Relaxed surfaces of Gd2CoIrB4 (P21/m)

Miller indices refer to the conventional cell with roughly a = 5.8 Å, b = 5.3 Å, c = 6.3 Å, beta = 90.3°. A slab's termination, or an adsorbate's site, needn't be the most stable one. Unless it was free, the lattice is the bulk crystal's, which may come from another functional.

A (101) slab (24 B, 6 Co, 12 Gd and 6 Ir atoms), relaxed in r2SCAN+rVV10:
48
Lattice="5.2951 0 0 0 8.6192 0 0 0 27.0131" pbc="T T F"
Gd 1.324 1.443 7.696
Gd 3.971 5.712 7.726
Co 3.971 8.475 8.058
B 0.491 3.81 8.619
B 2.157 3.81 8.619
B 0.434 7.766 8.745
B 2.213 7.766 8.745
Ir 3.971 2.619 9.031
Ir 1.324 5.789 9.243
B 3.063 0.637 9.623
B 4.88 0.637 9.623
B 3.136 4.522 9.985
B 4.807 4.522 9.985
Co 1.324 8.447 10.6
Gd 3.971 6.966 10.655
Gd 1.324 2.619 10.787
Gd 3.971 1.284 12.033
Co 3.971 4.099 11.99
Gd 1.324 5.586 12.057
B 0.484 7.999 12.738
B 2.164 7.999 12.738
B 0.469 3.36 13.152
B 2.178 3.36 13.152
Ir 3.971 6.745 13.424
Ir 1.324 1.302 13.588
B 3.117 4.688 13.86
B 4.826 4.688 13.86
B 3.131 0.048 14.274
B 4.812 0.048 14.274
Gd 3.971 2.461 14.956
Co 1.324 3.949 15.022
Gd 1.324 6.763 14.979
Gd 3.971 5.429 16.225
Gd 1.324 1.082 16.357
Co 3.971 8.22 16.412
B 0.488 3.526 17.027
B 2.159 3.526 17.027
B 0.416 7.411 17.389
B 2.232 7.411 17.389
Ir 3.971 2.258 17.769
Ir 1.324 5.429 17.981
B 3.082 0.282 18.267
B 4.861 0.282 18.267
B 3.138 4.237 18.393
B 4.804 4.237 18.393
Co 1.324 8.192 18.955
Gd 1.324 2.336 19.286
Gd 3.971 6.604 19.316

A (10-1) slab (24 B, 6 Co, 12 Gd and 6 Ir atoms), relaxed in r2SCAN+rVV10:
48
Lattice="5.2951 0 0 0 8.5509 0 0 0 27.208" pbc="T T F"
Gd 3.971 7.212 7.726
Gd 1.324 2.832 7.811
Ir 3.971 4.441 8.056
B 0.497 0.401 8.716
B 2.15 0.401 8.716
B 0.474 5.24 8.81
B 2.174 5.24 8.81
Co 3.971 1.505 9.256
Co 1.324 7.134 9.308
B 3.104 3.498 9.737
B 4.838 3.498 9.737
B 3.119 8.232 9.968
B 4.824 8.232 9.968
Ir 1.324 4.366 10.823
Gd 3.971 5.879 10.788
Gd 1.324 1.566 10.862
Ir 3.971 0.222 11.986
Gd 1.324 7.254 12.123
Gd 3.971 3.041 12.153
B 0.468 4.884 12.9
B 2.179 4.884 12.9
B 0.48 1.004 13.245
B 2.167 1.004 13.245
Co 1.324 3.039 13.606
Co 3.971 6.088 13.601
B 3.128 8.124 13.962
B 4.815 8.124 13.962
B 3.116 4.243 14.308
B 4.827 4.243 14.308
Gd 3.971 1.873 15.084
Gd 1.324 6.087 15.054
Ir 1.324 0.355 15.221
Gd 3.971 7.561 16.345
Gd 1.324 3.248 16.419
Ir 3.971 4.762 16.384
B 0.472 0.895 17.239
B 2.176 0.895 17.239
B 0.457 5.629 17.47
B 2.191 5.629 17.47
Co 3.971 1.993 17.899
Co 1.324 7.622 17.952
B 3.121 3.887 18.397
B 4.821 3.887 18.397
B 3.145 0.175 18.491
B 4.798 0.175 18.491
Ir 1.324 4.686 19.151
Gd 3.971 6.295 19.396
Gd 1.324 1.915 19.481

A (111) slab (32 B, 8 Co, 16 Gd and 8 Ir atoms), relaxed in r2SCAN+rVV10:
64
Lattice="7.9013 0 0 3.5114 7.4174 0 0 0 28.0087" pbc="T T F"
Gd 8.282 1.815 7.649
B 5.775 2.415 7.974
Co 6.969 4.108 8.082
B 3.378 6.755 8.409
Ir 5.808 0.303 8.459
B 4.283 1.844 8.557
Gd 6.226 7.125 8.634
B 8.343 5.648 8.719
B 10.051 5.765 8.949
Gd 4.315 4.392 9.032
B 2.735 2.316 9.052
Ir 9.244 3.883 9.804
B 7.225 4.972 9.863
B 1.562 1.652 10.077
Co 3.676 7.412 10.312
Gd 6.526 2.426 10.416
Gd 8.352 7.096 11.046
Co 3.38 2.172 11.121
B 2.018 0.403 11.244
Ir 5.727 5.59 11.439
B 7.742 4.522 11.561
Gd 2.687 5.061 12.042
B 4.808 3.573 12.056
B 4.362 7.141 12.318
B 7.067 0.253 12.362
Gd 8.747 2.333 12.597
B 6.594 3.866 12.626
B 3.682 2.898 13.132
Ir 5.658 1.805 13.216
B 9.432 7.005 13.435
Co 7.978 5.243 13.618
Gd 3.027 0.325 13.685
Gd 4.838 4.992 14.322
Co 7.788 0.074 14.389
B 9.845 5.729 14.571
Ir 2.207 3.512 14.792
B 4.183 2.419 14.875
B 1.271 1.451 15.381
Gd 7.019 2.984 15.41
B 8.699 5.063 15.645
B 7.014 5.593 15.69
Gd 5.178 0.256 15.965
B 3.057 1.743 15.951
B 8.024 0.795 16.446
Ir 5.648 7.144 16.567
B 5.847 4.914 16.763
Co 4.485 3.145 16.886
Gd 3.024 5.639 16.961
Gd 9.24 2.891 17.591
Co 7.7 5.322 17.695
B 6.302 3.664 17.93
B 0.64 0.345 18.144
Ir 6.522 1.434 18.202
Gd 3.55 0.925 18.975
B 5.129 3.001 18.956
B 9.227 6.969 19.058
B 10.934 7.086 19.288
Gd 5.15 5.609 19.373
B 3.581 3.473 19.451
Ir 9.957 5.014 19.548
B 7.998 5.98 19.598
Co 0.896 1.209 19.924
B 2.089 2.902 20.033
Gd 7.484 3.502 20.358
